Relaxed surfaces of In2AsSb (P-4m2)

Miller indices refer to the conventional cell with roughly a = 4.5 Å, c = 12.6 Å. A slab's termination, or an adsorbate's site, needn't be the most stable one. Unless it was free, the lattice is the bulk crystal's, which may come from another functional.

A (100) slab (6 As, 12 In and 6 Sb atoms), relaxed in r2SCAN with the first 8 atoms held:
24
Lattice="4.4812 0 0 0 12.6558 0 0 0 25.543" pbc="T T F"
Sb 0 1.692 11.651
In 2.241 3.387 11.651
As 0 7.795 11.651
In 2.241 9.269 11.651
In 0 0 13.892
As 2.241 4.861 13.892
In 0 6.328 13.892
Sb 2.241 10.964 13.892
Sb 0 1.563 6.814
As 0 7.567 7.026
In 2.241 8.851 7.631
In 2.241 2.931 7.755
In 0 0.101 9.267
In 0 6.36 9.391
Sb 2.241 11.032 9.389
As 2.241 4.895 9.487
As 0 7.906 16.045
Sb 0 1.676 16.169
In 2.241 3.394 16.153
In 2.241 9.378 16.255
In 0 5.934 17.768
In 0 12.162 17.942
As 2.241 4.708 18.469
Sb 2.241 10.721 18.774

A (114) slab (10 As, 20 In and 10 Sb atoms), relaxed in r2SCAN:
40
Lattice="6.3374 0 0 0 17.9114 0 0 0 23.6109" pbc="T T F"
Sb 1.717 6.64 6.78
Sb 1.66 11.386 6.939
As 1.678 2.003 7.217
As 1.618 15.678 7.369
In 0.373 8.975 7.624
In 0.483 4.284 7.73
In 0.205 13.556 7.963
In 0.313 17.837 8.046
In 3.007 6.715 9.32
In 3.073 2.042 9.489
Sb 4.634 4.399 9.472
Sb 4.601 9.042 9.465
In 2.942 11.346 9.489
In 3.001 15.629 9.643
As 4.569 13.467 9.687
As 4.607 17.779 9.688
Sb 1.513 6.772 11.743
As 1.465 11.254 11.747
In 6.219 4.458 11.805
In 6.214 9.089 11.777
In 6.203 13.413 11.805
In 6.214 17.738 11.834
Sb 1.513 2.143 11.868
As 1.465 15.572 11.864
As 4.607 9.047 13.923
As 4.569 13.36 13.924
In 3.001 11.197 13.968
Sb 4.634 4.517 14.139
In 3.073 6.874 14.122
In 2.942 15.481 14.122
Sb 4.601 17.785 14.145
In 3.007 2.2 14.291
In 0.313 8.99 15.565
In 0.205 13.271 15.648
In 0.483 4.631 15.881
In 0.373 17.852 15.987
As 1.618 11.149 16.242
As 1.678 6.913 16.394
Sb 1.66 15.441 16.672
Sb 1.717 2.276 16.831

A (001) slab (4 As, 8 In and 4 Sb atoms), relaxed in r2SCAN:
16
Lattice="6.3374 0 0 0 6.3374 0 0 0 26.9958" pbc="T T F"
In 0 0 8.629
Sb 4.439 1.899 8.764
Sb 1.899 4.439 8.764
In 3.169 0 10.539
In 0 3.169 10.539
As 1.558 1.558 12.034
As 4.78 4.78 12.034
In 3.169 3.169 13.447
In 0 0 13.549
As 4.726 1.611 14.962
As 1.611 4.726 14.962
In 3.169 0 16.457
In 0 3.169 16.457
Sb 1.27 1.27 18.232
Sb 5.067 5.067 18.232
In 3.169 3.169 18.366

A (112) slab (8 As, 16 In and 8 Sb atoms), relaxed in r2SCAN with the first 14 atoms held:
32
Lattice="6.3374 0 0 0 14.1538 0 0 0 26.9902" pbc="T T F"
In 0 2.821 11.32
In 3.169 9.897 11.32
Sb 4.753 7.676 11.98
As 1.584 0.799 12.08
In 3.169 5.45 12.637
In 0 12.926 12.837
As 4.753 3.423 13.394
Sb 1.584 10.701 13.494
In 3.169 1.402 14.154
In 0 8.479 14.154
Sb 1.584 6.257 14.813
As 4.753 13.534 14.913
In 0 4.032 15.471
In 3.169 11.507 15.67
Sb 1.895 13.425 7.53
In 6.234 0.883 8.342
Sb 1.955 8.982 8.869
In 0.55 11.369 8.977
As 4.544 2.45 9.308
In 3.151 0.25 9.99
In 0.598 6.989 10.344
As 1.769 4.665 10.483
Sb 4.757 12.138 10.632
As 1.591 2.03 16.2
In 3.684 7.003 16.519
Sb 5.004 9.45 16.546
In 0.042 14.125 16.934
In 3.605 2.746 17.737
As 1.387 11.922 17.691
Sb 5.127 5.021 17.906
In 3.179 13.447 18.513
As 4.988 0.907 19.092
